Relaxed structures: Fm-3m KH(100) on R-3m LaCuO2(01-12)

3 cells of KH(100) on 2 of LaCuO2(01-12), with [011] along [2-1-10]; the film is strained by +1.5% and −3.6% in the plane and +0.3% along its normal. The learned potential PET-MAD placed the film on the substrate, for up to three pairs of terminations. DFT then relaxed up to 6 Å on each side of the interface, with the rest of the substrate held and the rest of the film rigid, and the same atoms of each slab alone.

The interface (12 Cu, 21 H, 21 K, 12 La and 24 O atoms), relaxed in r2SCAN+rVV10:
90
Lattice="3.8319 0 0 0 12.1079 0 0 0 50.4" pbc="T T F"
O 0.004 4.649 7.35
O 0.004 10.703 7.35
La 1.919 5.849 7.834
La 1.919 11.903 7.834
Cu 0.006 2.964 7.925
Cu 0.006 9.018 7.925
O 0.005 1.242 8.429
O 0.005 7.296 8.429
O 1.921 5.856 10.184
O 1.921 11.91 10.184
La 0 1.182 10.827
La 0 7.236 10.827
Cu 1.92 4.185 10.853
Cu 1.92 10.239 10.853
O 1.917 2.508 11.498
O 1.917 8.562 11.498
O 0 1.064 13.261
O 0 7.118 13.261
La 1.916 2.416 13.919
Cu 0 5.443 13.919
La 1.916 8.47 13.919
Cu 0 11.497 13.919
O 0 3.768 14.577
O 0 9.822 14.577
O 1.916 2.276 16.351
O 1.916 8.33 16.351
Cu 1.916 0.602 17.008
La 0 3.628 17.008
Cu 1.916 6.655 17.008
La 0 9.682 17.008
O 1.916 4.981 17.666
O 1.916 11.034 17.666
O 3.83 9.583 19.44
O 3.83 3.541 19.456
Cu 3.83 1.88 20.123
La 1.914 4.875 20.125
Cu 3.83 7.933 20.141
La 1.915 10.967 20.07
O 3.83 0.207 20.76
O 3.83 6.245 20.774
O 1.913 10.821 22.451
O 1.913 4.724 22.599
Cu 1.913 9.088 22.845
La 3.829 0.065 23.149
Cu 1.913 2.999 23.097
La 3.829 6.196 23.16
O 1.913 7.459 23.557
O 1.913 1.318 23.709
H 3.828 10.987 25.678
H 3.828 6.415 25.895
K 1.915 8.684 25.905
K 1.912 4.455 26.196
K 1.913 0.897 26.313
H 3.829 2.703 26.585
H 1.906 8.727 28.797
K 3.822 6.67 28.882
K 3.821 10.744 28.924
H 1.905 4.722 29.041
H 1.903 0.589 29.076
K 3.815 2.68 29.14
K 1.909 0.641 31.812
H 3.825 2.659 31.812
K 1.909 4.677 31.812
H 3.825 6.695 31.812
K 1.909 8.713 31.812
H 3.825 10.731 31.812
H 1.909 0.641 34.633
K 3.825 2.659 34.633
H 1.909 4.677 34.633
K 3.825 6.695 34.633
H 1.909 8.713 34.633
K 3.825 10.731 34.633
K 1.909 0.641 37.453
H 3.825 2.659 37.453
K 1.909 4.677 37.453
H 3.825 6.695 37.453
K 1.909 8.713 37.453
H 3.825 10.731 37.453
H 1.911 0.646 40.26
K 0 2.664 40.257
H 1.911 4.682 40.26
K 0 6.7 40.257
H 1.911 8.718 40.26
K 0 10.736 40.257
H 3.818 2.659 43.035
H 3.818 6.695 43.035
H 3.818 10.731 43.035
K 1.908 0.641 43.083
K 1.908 4.677 43.083
K 1.908 8.713 43.083

The strained slab of Fm-3m KH(100) alone (21 H and 21 K atoms), relaxed in r2SCAN+rVV10:
42
Lattice="3.8319 0 0 0 12.1079 0 0 0 30.24" pbc="T T F"
K 1.913 0.643 6.669
H 3.821 2.662 6.72
K 1.909 4.675 6.671
H 3.82 6.694 6.724
K 1.912 8.714 6.675
H 3.822 10.732 6.725
H 1.905 0.637 9.499
K 3.824 2.657 9.508
H 1.904 4.675 9.501
K 3.825 6.698 9.505
H 1.904 8.712 9.498
K 3.826 10.725 9.504
K 1.912 0.636 12.301
H 3.828 2.654 12.301
K 1.912 4.672 12.301
H 3.828 6.69 12.301
K 1.912 8.708 12.301
H 3.828 10.726 12.301
H 1.912 0.636 15.121
K 3.828 2.654 15.121
H 1.912 4.672 15.121
K 3.828 6.69 15.121
H 1.912 8.708 15.121
K 3.828 10.726 15.121
K 1.912 0.636 17.942
H 3.828 2.654 17.942
K 1.912 4.672 17.942
H 3.828 6.69 17.942
K 1.912 8.708 17.942
H 3.828 10.726 17.942
H 1.914 0.641 20.748
K 0.003 2.659 20.745
H 1.914 4.677 20.748
K 0.003 6.695 20.745
H 1.914 8.713 20.748
K 0.003 10.731 20.745
H 3.821 2.654 23.523
H 3.821 6.69 23.523
H 3.821 10.726 23.523
K 1.911 0.636 23.571
K 1.911 4.672 23.571
K 1.911 8.708 23.571
